Relaxed structures from a DFT study of the coincidence interface of W(110) with Al-terminated α-Al2O3(0001)

They can include metastable forms and reference structures, such as a clean host or a free molecule. Learned potentials proposed many of the starting structures, and made any amorphous part.

A slab (Al32O48W49), relaxed in r2SCAN with the first 129 atoms held:
129
Lattice="6.4035 5.1748 0 -5.4887 7.7622 0 0 0 29.9488" pbc="T T F"
W 2.917 5.235 6.227
W -1.657 10.413 6.23
W -1.66 2.647 6.223
W 1.088 2.644 6.233
W -2.578 5.244 6.227
W 0.167 5.238 6.226
W 5.662 5.231 6.23
W -3.487 7.829 6.234
W -0.744 7.832 6.234
W 2 7.84 6.226
W 1.086 10.419 6.24
W 0.176 1.348 8.393
W -0.744 3.946 8.374
W 2.007 3.936 8.379
W 4.75 3.936 8.405
W -4.406 6.535 8.407
W -1.671 6.538 8.393
W 1.081 6.536 8.373
W 3.833 6.529 8.374
W -2.575 9.115 8.408
W 0.16 9.121 8.399
W 2.911 9.126 8.389
W -1.648 2.636 10.594
W 1.091 2.641 10.631
W 0.18 5.242 10.57
W 2.903 5.236 10.597
W 1.998 7.843 10.612
W 5.661 5.215 10.659
W -2.571 5.251 10.653
W -3.487 7.843 10.674
W -0.75 7.819 10.654
W -1.662 10.413 10.682
W 1.095 10.412 10.668
W -0.711 3.956 12.769
W 1.068 6.523 12.81
W 3.801 6.485 12.769
W 0.22 1.319 12.932
W 4.778 3.927 12.909
W 2.071 3.984 12.862
W -4.382 6.471 12.947
W -1.651 6.536 12.872
W -2.599 9.083 12.942
W 0.094 9.11 12.933
W 2.941 9.098 12.858
W -1.427 2.516 14.675
W 1.925 7.756 14.864
W 1.328 2.954 15.048
W 0.03 5.107 14.972
W 1.174 10.216 14.973
Al 3.196 5.234 15.17
Al -1.04 8.543 15.648
Al -0.012 0.138 15.685
Al -2.663 4.164 16.06
O 0.164 7.236 16.217
O 4.655 5.054 16.459
O 2.495 6.336 16.533
O 2.649 3.127 16.581
O -0.262 10.044 16.593
O 1.73 11.68 16.566
O 0.626 1.586 16.683
O -2.016 5.618 16.735
O -2.452 8.301 16.695
O 2.077 9.052 16.745
O -1.853 2.654 16.792
O 0.179 4.447 16.886
Al 4.167 3.533 17.456
Al -3.098 6.842 17.479
Al 1.411 7.398 17.585
Al -0.307 2.871 17.655
Al 2.149 1.74 17.826
Al 3.911 6.345 17.85
Al 1.136 10.202 17.949
Al -0.724 5.541 18.07
O 3.343 4.728 18.718
O -0.938 1.45 18.823
O -3.682 5.354 18.826
O 0.878 6.033 18.814
O 2.862 7.576 18.84
O -3.942 7.925 18.792
O 0.583 8.579 18.783
O -1.824 9.909 18.806
O 0.13 11.495 18.782
O 1.08 3.014 18.876
O -1.231 4.016 18.937
O -1.658 6.925 18.866
Al 1.767 4.583 19.638
Al 6.334 5.248 19.657
Al -1.011 8.49 19.67
Al 3.541 9.112 19.716
Al 4.243 3.485 20.099
Al -3.081 6.711 20.116
Al -0.339 2.827 20.19
Al 1.487 7.349 20.161
O 0.515 1.431 21.016
O 2.663 3.384 21.014
O 0.352 4.38 20.999
O 4.92 5.014 20.978
O -2.245 5.325 21.038
O 2.347 5.962 20.997
O -4.671 6.604 21.02
O -0.093 7.251 21.049
O -2.396 8.256 20.989
O 2.166 8.89 21.005
O -0.392 9.857 20.989
O 4.469 7.883 21.074
Al 2.063 1.749 22.012
Al -0.689 5.629 22.037
Al 3.887 6.276 22.027
Al 1.139 10.162 22.022
Al 1.761 4.537 22.267
Al 6.334 5.179 22.271
Al -0.986 8.409 22.281
Al 3.586 9.053 22.317
O 1.248 3.017 23.128
O -1.963 9.644 23.149
O 0.331 11.429 23.135
O -1.299 4.216 23.198
O 3.27 4.872 23.169
O 0.782 5.758 23.167
O 5.356 6.401 23.169
O -1.497 6.9 23.155
O 3.064 7.538 23.165
O -4.044 8.102 23.167
O 0.522 8.755 23.179
O 2.601 10.286 23.175
Al -0.408 2.784 23.328
Al 4.158 3.443 23.283
Al -3.16 6.671 23.297
Al 1.403 7.321 23.331

A slab (Al32O48W44), relaxed in r2SCAN with the first 124 atoms held:
124
Lattice="6.4035 5.1748 0 -5.4887 7.7622 0 0 0 29.9488" pbc="T T F"
W 3.859 4.673 7.246
W -0.715 9.854 7.245
W -0.719 2.081 7.247
W 2.027 2.08 7.244
W -1.633 4.67 7.241
W 1.116 4.676 7.242
W -2.546 7.258 7.244
W 0.198 7.265 7.246
W 2.944 7.262 7.237
W 2.03 9.851 7.243
W 1.113 12.431 7.241
W 0.2 3.382 9.402
W 2.944 3.383 9.41
W -3.469 5.971 9.413
W -0.714 5.971 9.405
W 2.028 5.964 9.405
W 4.781 5.964 9.408
W -4.374 8.555 9.408
W -1.631 8.556 9.407
W 1.115 8.557 9.409
W 3.857 8.558 9.4
W 0.202 11.146 9.413
W 2.015 2.094 11.646
W -1.621 4.697 11.626
W 2.943 7.225 11.621
W -2.569 7.253 11.644
W -0.698 9.864 11.648
W -0.704 2.078 11.65
W 1.113 4.676 11.668
W 3.873 4.668 11.673
W 0.196 7.271 11.666
W 2.012 9.86 11.685
W 1.099 12.444 11.722
W 3.862 8.537 13.665
W -1.657 8.587 13.712
W 0.196 3.396 13.823
W 2.971 3.408 13.801
W -0.748 5.984 13.84
W 2.062 5.992 13.819
W -4.316 8.535 13.831
W -3.454 5.899 13.924
W 1.093 8.534 13.896
W 0.193 11.127 13.955
W 4.813 6.048 14.092
O 5.209 6.129 16.075
Al -2.646 3.779 16.229
Al 1.691 4.323 16.19
Al -0.834 8.217 16.175
O 0.259 11.079 16.464
O -3.563 5.211 16.709
O 0.81 8.469 16.684
O -1.838 9.564 16.71
O 1.071 2.811 16.849
O 3.318 4.457 16.801
O 1.01 5.813 16.804
O -1.506 6.748 16.806
O -3.96 7.858 16.77
Al 0.764 12.697 16.826
O -1.076 3.99 16.948
O 3.095 7.445 16.868
Al 3.907 6.021 17.466
Al 1.308 9.973 17.538
Al -3.36 9.335 17.606
Al -0.529 5.55 17.681
Al -1.244 10.965 17.743
Al -2.982 6.607 17.884
Al 1.608 7.268 17.907
Al -0.217 2.916 18.166
O 5.168 4.989 18.405
O -0.145 9.866 18.823
O 1.834 11.474 18.821
O 0.74 1.484 18.934
O 2.787 3.023 18.914
O 2.706 5.969 18.934
O 0.073 6.966 18.93
O -2.465 8.218 18.902
O 2.148 8.906 18.89
O 0.363 4.426 19.007
O -1.951 5.402 18.969
O 4.646 7.608 18.984
Al -0.833 8.349 19.734
Al -2.653 3.885 19.761
Al 2.006 4.451 19.771
Al -5.395 7.689 19.759
Al 3.964 6.376 20.249
Al -3.301 9.462 20.195
Al 1.254 10.107 20.157
Al -0.53 5.622 20.251
O 0.387 11.522 21.002
O 1.347 3.107 21.104
O -1.244 4.083 21.112
O 3.361 4.737 21.052
O -3.571 5.078 21.111
O 5.579 6.318 21.068
O -1.407 6.998 21.113
O 3.133 7.691 21.124
O -4.004 7.936 21.067
O 0.57 8.607 21.072
O -1.728 9.591 21.11
O 1.042 5.744 21.177
Al -0.208 2.836 22.114
Al -2.967 6.687 22.094
Al 1.602 7.354 22.137
Al -1.129 11.218 22.071
Al -5.408 7.799 22.345
Al -2.667 3.918 22.379
Al 1.92 4.58 22.384
Al -0.839 8.439 22.356
O 0.59 1.549 23.201
O -1.678 2.674 23.24
O 2.903 3.343 23.233
O 4.98 4.864 23.236
O -2.157 5.431 23.237
O -4.444 6.564 23.218
O -2.357 8.106 23.248
O -0.322 9.963 23.201
O 0.405 4.228 23.278
O 2.441 6.082 23.256
O 0.14 7.228 23.272
O 2.23 8.754 23.285
Al -3.233 9.545 23.339
Al -0.492 5.661 23.378
Al 4.099 6.291 23.43
Al 1.335 10.18 23.382

A slab (Al32O48W47), relaxed in r2SCAN with the first 127 atoms held:
127
Lattice="6.4035 5.1748 0 -5.4887 7.7622 0 0 0 29.9488" pbc="T T F"
W 4.557 4.812 6.536
W -0.017 9.993 6.541
W -0.017 2.223 6.538
W 2.73 2.231 6.533
W -0.932 4.814 6.535
W 1.813 4.812 6.54
W -4.59 7.405 6.536
W -1.844 7.41 6.541
W 0.9 7.404 6.537
W 3.64 7.397 6.534
W 2.723 9.985 6.539
W -1.845 3.522 8.698
W 0.907 3.521 8.692
W 3.646 3.516 8.706
W -2.766 6.109 8.696
W -0.017 6.107 8.693
W 2.731 6.111 8.699
W 5.472 6.104 8.696
W -3.682 8.698 8.708
W -0.936 8.693 8.697
W 1.814 8.699 8.698
W 0.897 11.284 8.699
W -0.036 2.231 10.938
W -0.919 4.808 10.917
W 1.82 4.829 10.933
W -1.859 7.385 10.941
W 0.891 7.403 10.947
W 3.642 7.394 10.945
W -0.008 9.984 10.948
W 2.726 2.23 10.97
W 4.552 4.799 10.953
W -4.59 7.422 10.953
W 2.732 10.006 10.951
W -2.798 6.113 13.141
W 0.975 3.549 13.164
W 3.667 3.546 13.176
W -1.843 3.576 13.178
W -0.029 6.098 13.151
W 2.725 6.129 13.169
W 5.471 6.135 13.174
W -0.997 8.63 13.166
W -3.733 8.681 13.189
W 1.851 8.727 13.191
W 0.856 11.253 13.2
W -0.362 2.628 15.115
W 0.99 7.443 15.161
W -0.086 9.786 15.197
Al -2.172 8.002 15.604
Al 1.831 4.409 15.839
Al 0.922 12.774 15.804
Al 3.532 9.012 15.886
O -1.838 9.647 16.544
O 0.914 5.824 16.591
O 2.883 7.455 16.649
O -3.83 7.916 16.573
O -0.861 1.242 16.665
O 1.103 2.934 16.718
O -1.198 3.88 16.688
O 3.371 4.62 16.689
O -1.624 6.72 16.678
O 2.748 10.342 16.741
O 0.262 11.3 16.698
O 0.651 8.587 16.852
Al -0.62 5.504 17.51
Al 3.919 6.149 17.487
Al -3.347 9.437 17.579
Al 1.281 10.087 17.704
Al 4.241 3.443 17.87
Al -3.037 6.589 17.878
Al -0.319 2.773 18.026
Al 1.528 7.341 18.034
O 2.699 3.048 18.817
O 0.242 4.371 18.824
O 4.806 5.017 18.808
O 4.504 7.585 18.843
O -2.517 8.243 18.812
O 0.707 1.475 18.857
O -2.021 5.342 18.859
O 2.527 6.019 18.853
O -0.045 6.937 18.856
O 2.068 8.898 18.935
O -0.214 9.933 18.88
O 1.806 11.495 18.857
Al 1.854 4.46 19.688
Al -0.909 8.359 19.669
Al 3.693 9.003 19.733
Al 0.92 12.871 19.697
Al -0.639 5.6 20.147
Al 3.931 6.229 20.136
Al -3.387 9.444 20.164
Al 1.177 10.106 20.223
O 1.248 3.088 21.016
O -1.323 4.048 21.026
O 3.245 4.687 21.003
O -1.501 6.973 21.036
O -4.076 7.923 21.026
O 0.494 8.569 21.031
O 0.333 11.51 21.042
O 0.945 5.69 21.058
O 5.515 6.336 21.05
O 3.087 7.612 21.054
O -1.804 9.57 21.056
O 2.776 10.226 21.091
Al -0.294 2.783 22.045
Al -1.214 11.192 22.045
Al -3.039 6.662 22.058
Al 1.534 7.309 22.054
Al -2.738 3.885 22.332
Al 1.833 4.531 22.297
Al -5.485 7.762 22.31
Al -0.915 8.405 22.301
O 0.517 1.516 23.166
O -1.755 2.654 23.197
O 2.809 3.3 23.177
O 0.325 4.188 23.194
O 4.89 4.84 23.196
O -2.224 5.398 23.19
O 2.343 6.038 23.171
O -4.511 6.534 23.201
O 0.067 7.182 23.191
O -2.424 8.073 23.205
O 2.149 8.72 23.219
O -0.4 9.924 23.168
Al -0.561 5.62 23.331
Al 4.004 6.271 23.317
Al -3.311 9.503 23.333
Al 1.259 10.149 23.365

A slab (Al32O48W44), relaxed in r2SCAN with the first 124 atoms held:
124
Lattice="6.4035 5.1748 0 -5.4887 7.7622 0 0 0 29.9488" pbc="T T F"
W 3.56 5.549 7.079
W -1.01 10.729 7.075
W -0.096 0.378 7.074
W -1.015 2.959 7.079
W 1.733 2.954 7.077
W -1.925 5.545 7.073
W 0.818 5.544 7.082
W -2.84 8.136 7.081
W -0.099 8.13 7.078
W 2.648 8.137 7.076
W 1.737 10.727 7.082
W 0.815 1.664 9.243
W -2.838 4.252 9.237
W -0.098 4.255 9.247
W 2.647 4.256 9.241
W -3.761 6.843 9.242
W -1.008 6.846 9.245
W 1.731 6.838 9.243
W 4.485 6.84 9.248
W -1.928 9.424 9.243
W 0.819 9.427 9.238
W -0.098 12.018 9.238
W -0.082 0.364 11.537
W -0.999 2.953 11.513
W 1.713 2.956 11.478
W 0.821 5.544 11.518
W -1.919 5.584 11.47
W 3.574 5.558 11.484
W -2.847 8.136 11.506
W -0.091 8.131 11.514
W 2.637 8.111 11.464
W -1 10.711 11.469
W 1.724 10.728 11.482
W -2.837 4.276 13.488
W 2.656 4.211 13.562
W -1.941 9.398 13.625
W -0.166 12.011 13.616
W 0.835 1.707 13.709
W -1.034 6.834 13.692
W 1.784 6.824 13.704
W 0.842 9.426 13.675
W -0.088 4.288 13.779
W 4.479 6.917 13.762
W -3.776 6.756 13.943
Al 0.03 0.278 15.928
O -4.245 6.757 15.939
Al 1.839 4.697 16.041
Al -0.735 8.592 16.048
Al -2.715 3.996 16.072
O 0.756 1.771 16.392
O 0.166 4.417 16.415
O 2.819 3.327 16.503
O 0.021 7.103 16.537
O 4.583 7.706 16.492
O 4.908 5.072 16.583
O -2.081 5.536 16.63
O 2.514 6.209 16.55
O -2.354 8.435 16.616
O -0.094 10.129 16.607
O 2.073 8.966 16.682
Al -2.982 6.892 17.342
Al -0.294 2.918 17.371
Al 4.339 3.587 17.42
Al 1.543 7.407 17.454
Al 2.212 1.876 17.641
Al -0.612 5.684 17.704
Al 3.998 6.329 17.703
Al 1.21 10.066 17.914
O -3.935 7.958 18.543
O -0.835 1.501 18.65
O 1.147 3.095 18.633
O -1.148 4.06 18.651
O 3.457 4.739 18.68
O -3.638 5.382 18.696
O 0.956 5.982 18.675
O -1.624 6.959 18.717
O 2.963 7.578 18.729
O 0.652 8.541 18.75
O -1.76 9.932 18.704
O 0.265 11.475 18.714
Al 0.008 0.107 19.523
Al -2.745 3.954 19.548
Al 1.838 4.61 19.537
Al -0.97 8.493 19.571
Al -0.259 2.855 19.967
Al 4.318 3.504 20
Al -3.012 6.701 19.975
Al 1.555 7.361 20.027
O 0.6 1.464 20.836
O 0.423 4.378 20.848
O 5.004 5.041 20.85
O -1.843 2.741 20.891
O 2.725 3.392 20.892
O -2.16 5.327 20.868
O 2.413 5.979 20.882
O -4.585 6.633 20.893
O -0.029 7.252 20.931
O -2.341 8.259 20.854
O 2.245 8.909 20.868
O -0.332 9.867 20.889
Al 2.13 1.768 21.873
Al -0.615 5.642 21.887
Al 3.966 6.294 21.877
Al 1.214 10.168 21.895
Al 0.003 0.018 22.134
Al -2.743 3.897 22.149
Al 1.833 4.547 22.144
Al -0.915 8.418 22.168
O 1.321 3.031 22.999
O -1.231 4.237 23.039
O 3.35 4.883 23.035
O 0.852 5.767 23.034
O 5.432 6.424 23.011
O -1.436 6.907 23.018
O 3.149 7.556 23.006
O -3.979 8.127 23.03
O -1.896 9.655 23.026
O 2.68 10.302 23.027
O 0.407 11.444 23.004
O 0.599 8.76 23.058
Al -0.34 2.809 23.157
Al 4.234 3.451 23.166
Al -3.099 6.692 23.161
Al 1.488 7.327 23.178

A slab (Al32O48W45), relaxed in r2SCAN with the first 125 atoms held:
125
Lattice="6.4035 5.1748 0 -5.4887 7.7622 0 0 0 29.9488" pbc="T T F"
W 4.812 6.045 6.678
W 0.24 11.221 6.675
W 0.24 3.459 6.676
W 2.982 3.452 6.678
W -0.675 6.048 6.673
W 2.064 6.04 6.674
W -3.419 6.058 6.671
W -4.337 8.636 6.678
W -1.592 8.635 6.675
W 1.153 8.631 6.673
W 3.903 8.64 6.674
W -0.672 2.163 8.84
W 2.072 2.168 8.848
W -1.594 4.75 8.826
W 1.157 4.747 8.838
W 3.897 4.752 8.842
W -2.508 7.343 8.842
W 0.235 7.346 8.832
W 2.982 7.337 8.832
W -0.683 9.93 8.84
W 2.065 9.931 8.833
W 1.155 12.518 8.84
W 0.218 3.436 11.09
W 2.981 3.467 11.123
W -3.412 6.046 11.091
W 4.822 6.036 11.11
W -0.661 6.052 11.051
W 2.079 6.053 11.071
W -4.322 8.643 11.108
W -1.6 8.641 11.115
W 3.884 8.602 11.059
W 1.162 8.663 11.069
W 0.234 11.223 11.072
W -1.656 4.681 13.217
W 2.968 7.315 13.246
W 0.234 7.364 13.243
W 1.186 12.512 13.21
W -0.644 2.134 13.334
W 1.189 4.752 13.282
W 3.933 4.774 13.331
W -2.468 7.327 13.344
W 2.041 9.916 13.27
W -0.656 9.979 13.278
W 2.095 2.168 13.351
W -0.424 5.709 15.143
Al -2.647 3.974 15.901
Al -0.885 8.566 15.9
Al 0.055 0.149 15.986
Al 2.018 4.647 15.958
O 0.707 1.673 16.539
O -1.758 2.613 16.51
O 2.784 3.213 16.523
O 4.821 5.067 16.515
O -4.518 6.498 16.491
O -2.465 8.277 16.526
O 2.137 8.969 16.498
O -0.211 10.059 16.463
O -1.945 5.494 16.621
O 2.53 6.203 16.565
O -0.001 7.144 16.559
O 0.329 4.532 16.656
Al -0.262 2.885 17.447
Al 4.319 3.548 17.394
Al -3.02 6.811 17.428
Al 1.603 7.478 17.424
Al 1.286 10.226 17.624
Al 2.194 1.803 17.675
Al 4.02 6.323 17.682
Al -0.576 5.642 18.031
O 0.716 8.607 18.642
O -0.84 1.486 18.688
O 1.159 3.076 18.702
O -1.119 4.051 18.742
O 3.465 4.716 18.677
O -3.564 5.375 18.659
O -1.582 6.965 18.746
O 3.001 7.604 18.705
O -3.855 7.963 18.68
O -1.745 9.895 18.673
O 0.26 11.471 18.664
O 1.01 6.025 18.758
Al 0.018 0.082 19.529
Al -2.755 3.969 19.561
Al 1.884 4.595 19.573
Al -0.877 8.533 19.552
Al -0.233 2.839 20.027
Al -2.985 6.753 20.018
Al 1.607 7.371 20.017
Al -1.14 11.266 19.98
O 0.622 1.46 20.886
O -1.819 2.739 20.929
O 2.763 3.395 20.905
O 0.456 4.386 20.882
O 5.032 5.033 20.858
O -2.129 5.349 20.883
O 2.456 5.99 20.902
O -4.566 6.623 20.899
O 0.017 7.28 20.915
O -2.288 8.281 20.874
O 2.28 8.917 20.868
O -0.291 9.877 20.868
Al 2.169 1.772 21.894
Al -0.581 5.65 21.907
Al 3.998 6.297 21.901
Al 1.249 10.183 21.888
Al -5.45 7.787 22.147
Al -2.708 3.901 22.169
Al 1.868 4.555 22.171
Al -0.88 8.432 22.159
O 1.356 3.036 23.022
O 0.885 5.782 23.048
O 5.464 6.423 23.038
O -1.392 6.919 23.025
O 3.181 7.566 23.032
O -3.938 8.123 23.046
O 0.634 8.776 23.046
O -1.854 9.664 23.035
O 2.715 10.31 23.034
O 0.442 11.448 23.012
O -1.195 4.244 23.059
O 3.382 4.889 23.058
Al -0.307 2.81 23.177
Al 4.272 3.46 23.177
Al -3.053 6.693 23.189
Al 1.519 7.343 23.184

A slab (Al32O48W46), relaxed in r2SCAN with the first 126 atoms held:
126
Lattice="6.4035 5.1748 0 -5.4887 7.7622 0 0 0 29.9488" pbc="T T F"
W 5.085 5.672 6.452
W 0.517 10.852 6.454
W -3.143 5.683 6.446
W -0.401 5.676 6.448
W 1.429 8.261 6.448
W 0.517 3.09 6.454
W 3.261 3.093 6.455
W 2.339 5.668 6.452
W -4.06 8.268 6.456
W -1.315 8.268 6.452
W 4.178 8.265 6.451
W -0.399 1.795 8.617
W -1.317 4.376 8.606
W 1.432 4.378 8.62
W 4.174 4.382 8.627
W -2.233 6.971 8.61
W 0.516 6.971 8.603
W 3.265 6.962 8.61
W -3.149 9.563 8.623
W -0.412 9.563 8.61
W 2.344 9.557 8.603
W 1.425 12.153 8.611
W -3.142 5.693 10.843
W -0.392 5.67 10.843
W 4.162 8.238 10.841
W 1.416 8.263 10.806
W 0.529 10.854 10.849
W 0.499 3.081 10.871
W 3.259 3.1 10.917
W 2.355 5.673 10.872
W 5.098 5.663 10.898
W -4.047 8.288 10.868
W -1.331 8.259 10.852
W -1.338 4.341 13.044
W 3.281 6.909 13.04
W 0.526 6.996 13.025
W 2.38 9.483 13.011
W -0.37 1.79 13.069
W -2.203 6.954 13.084
W -0.425 9.549 13.082
W -3.145 9.558 13.1
W 1.44 12.148 13.082
W 4.186 4.345 13.155
W 1.43 4.427 13.152
W -0.334 5.587 14.986
W 1.124 10.39 15.015
Al -2.625 3.956 15.75
Al 0.04 0.186 15.834
Al -0.916 8.554 15.75
Al 2.08 4.622 15.869
O 0.013 7.144 16.439
O 0.709 1.656 16.497
O -1.786 2.627 16.507
O 2.835 3.213 16.529
O 4.874 5.059 16.547
O -1.951 5.494 16.515
O 2.547 6.193 16.522
O -4.575 6.477 16.524
O -2.453 8.281 16.508
O 2.113 9.067 16.484
O 0.364 4.508 16.609
O -0.166 10.002 16.617
Al -0.253 2.887 17.392
Al 4.316 3.58 17.444
Al -2.981 6.8 17.388
Al 1.576 7.437 17.368
Al 2.208 1.799 17.63
Al 4.034 6.345 17.641
Al -0.566 5.629 17.914
Al 1.27 10.168 17.918
O -3.851 7.928 18.649
O -0.834 1.496 18.675
O 1.172 3.064 18.671
O -1.101 4.059 18.701
O 3.478 4.724 18.686
O -3.539 5.357 18.682
O 1.007 6.026 18.704
O -1.572 6.939 18.704
O 2.987 7.616 18.658
O 0.715 8.572 18.67
O -1.737 9.891 18.683
O 0.265 11.466 18.732
Al 0.029 0.109 19.526
Al 1.876 4.595 19.531
Al -0.905 8.502 19.549
Al -2.709 3.933 19.554
Al -0.216 2.838 19.986
Al -2.98 6.729 19.999
Al 1.607 7.36 19.99
Al -1.147 11.262 20.009
O 0.63 1.452 20.863
O -1.813 2.739 20.891
O 2.76 3.383 20.902
O 0.464 4.381 20.852
O 5.037 5.033 20.863
O -2.119 5.338 20.875
O 2.459 5.986 20.875
O -4.554 6.611 20.904
O 0.017 7.266 20.899
O -2.288 8.261 20.859
O 2.286 8.907 20.851
O -0.289 9.862 20.872
Al 2.169 1.763 21.883
Al -0.573 5.643 21.885
Al 4.003 6.291 21.881
Al 1.254 10.17 21.891
Al -2.701 3.898 22.15
Al 1.872 4.545 22.145
Al -5.449 7.775 22.144
Al -0.873 8.421 22.152
O 1.36 3.029 23.008
O -1.188 4.234 23.039
O 3.384 4.883 23.041
O 0.891 5.771 23.026
O 5.468 6.421 23.023
O -1.387 6.909 23.012
O 3.191 7.559 23.007
O -3.936 8.117 23.036
O 0.641 8.761 23.04
O -1.852 9.653 23.025
O 2.72 10.298 23.028
O 0.442 11.437 23.012
Al -0.3 2.805 23.174
Al 4.269 3.452 23.177
Al -3.049 6.685 23.161
Al 1.53 7.33 23.162

A slab (Al32O48W47), relaxed in r2SCAN with the first 127 atoms held:
127
Lattice="6.4035 5.1748 0 -5.4887 7.7622 0 0 0 29.9488" pbc="T T F"
W 4.641 6.202 6.35
W 0.069 11.375 6.354
W 0.069 3.617 6.348
W -3.592 6.2 6.346
W 1.901 6.208 6.347
W -1.761 8.788 6.349
W 0.985 8.793 6.349
W 0.982 1.02 6.354
W 2.818 3.621 6.352
W -0.845 6.208 6.351
W 3.728 8.794 6.353
W -0.845 2.324 8.505
W 1.903 2.322 8.509
W -1.77 4.91 8.505
W 0.982 4.909 8.511
W 3.727 4.906 8.511
W -2.67 7.495 8.521
W 0.069 7.501 8.509
W 2.81 7.495 8.511
W -0.845 10.084 8.512
W 1.894 10.089 8.519
W 0.988 12.675 8.51
W 0.055 3.623 10.73
W 3.72 8.777 10.746
W 0.995 1.047 10.754
W 2.807 3.6 10.764
W -3.59 6.202 10.783
W -0.828 6.2 10.751
W 1.898 6.212 10.758
W 4.649 6.203 10.76
W -1.762 8.772 10.766
W 0.988 8.806 10.767
W 0.059 11.384 10.761
W -0.836 2.332 12.964
W 1.933 2.318 12.955
W -1.841 4.882 12.977
W 0.977 4.855 12.991
W 3.687 4.878 13.004
W -2.621 7.512 13.003
W 0.067 7.47 12.988
W 2.814 7.477 12.983
W -0.807 10.114 13.012
W 1.871 10.059 12.989
W 1.046 12.737 12.98
W -0.504 5.799 14.928
W 4.548 6.159 14.975
W 0.133 11.577 15.01
Al -4.184 8.184 15.419
Al -0.875 8.587 15.617
Al -2.699 4.016 15.653
Al 2.004 4.586 15.7
O -1.781 2.602 16.403
O -4.517 6.541 16.357
O -2.526 8.271 16.388
O 0.756 1.703 16.493
O 0.33 4.543 16.501
O -1.971 5.49 16.531
O 2.653 6.144 16.464
O -0.007 7.183 16.481
O 2.164 8.979 16.504
O -0.215 10.061 16.511
O 2.787 3.257 16.555
O 4.884 5.011 16.665
Al -0.249 2.919 17.324
Al 1.617 7.449 17.302
Al -3.01 6.749 17.393
Al 4.255 3.511 17.518
Al 2.169 1.835 17.693
Al 1.294 10.155 17.685
Al -0.55 5.651 17.839
Al 4.006 6.255 17.849
O -1.111 4.052 18.638
O -3.568 5.375 18.632
O -3.84 7.942 18.627
O 0.73 8.581 18.623
O -0.824 1.486 18.669
O 1.152 3.081 18.673
O 3.467 4.699 18.75
O 1.031 6.012 18.657
O -1.575 6.947 18.671
O 3.008 7.579 18.667
O -1.759 9.865 18.671
O 0.26 11.427 18.694
Al 0.041 0.064 19.484
Al -2.722 3.963 19.503
Al 1.842 4.595 19.548
Al -0.874 8.489 19.513
Al -0.23 2.823 19.961
Al -2.971 6.741 19.978
Al 1.604 7.368 19.951
Al -1.131 11.253 20.037
O 0.632 1.449 20.849
O 0.454 4.375 20.84
O 5.041 5.028 20.845
O -2.117 5.335 20.83
O -2.282 8.262 20.84
O 2.29 8.91 20.818
O -1.814 2.733 20.871
O 2.759 3.372 20.905
O 2.447 5.985 20.868
O -4.553 6.615 20.87
O 0.019 7.262 20.864
O -0.287 9.85 20.857
Al 2.17 1.76 21.872
Al -0.576 5.639 21.859
Al 4 6.287 21.868
Al 1.259 10.167 21.859
Al -2.702 3.891 22.112
Al 1.869 4.537 22.147
Al -5.444 7.779 22.116
Al -0.873 8.422 22.125
O 1.354 3.024 23.004
O -1.194 4.234 23.008
O 3.386 4.877 23.033
O 0.885 5.768 23.011
O 5.466 6.415 23.005
O -1.386 6.906 22.98
O 3.191 7.558 22.985
O -3.934 8.111 23.019
O 0.644 8.757 23.011
O -1.848 9.65 23.015
O 2.725 10.296 22.991
O 0.445 11.435 22.982
Al -0.309 2.802 23.145
Al -3.047 6.681 23.146
Al 1.53 7.325 23.132
Al -1.213 11.21 23.178
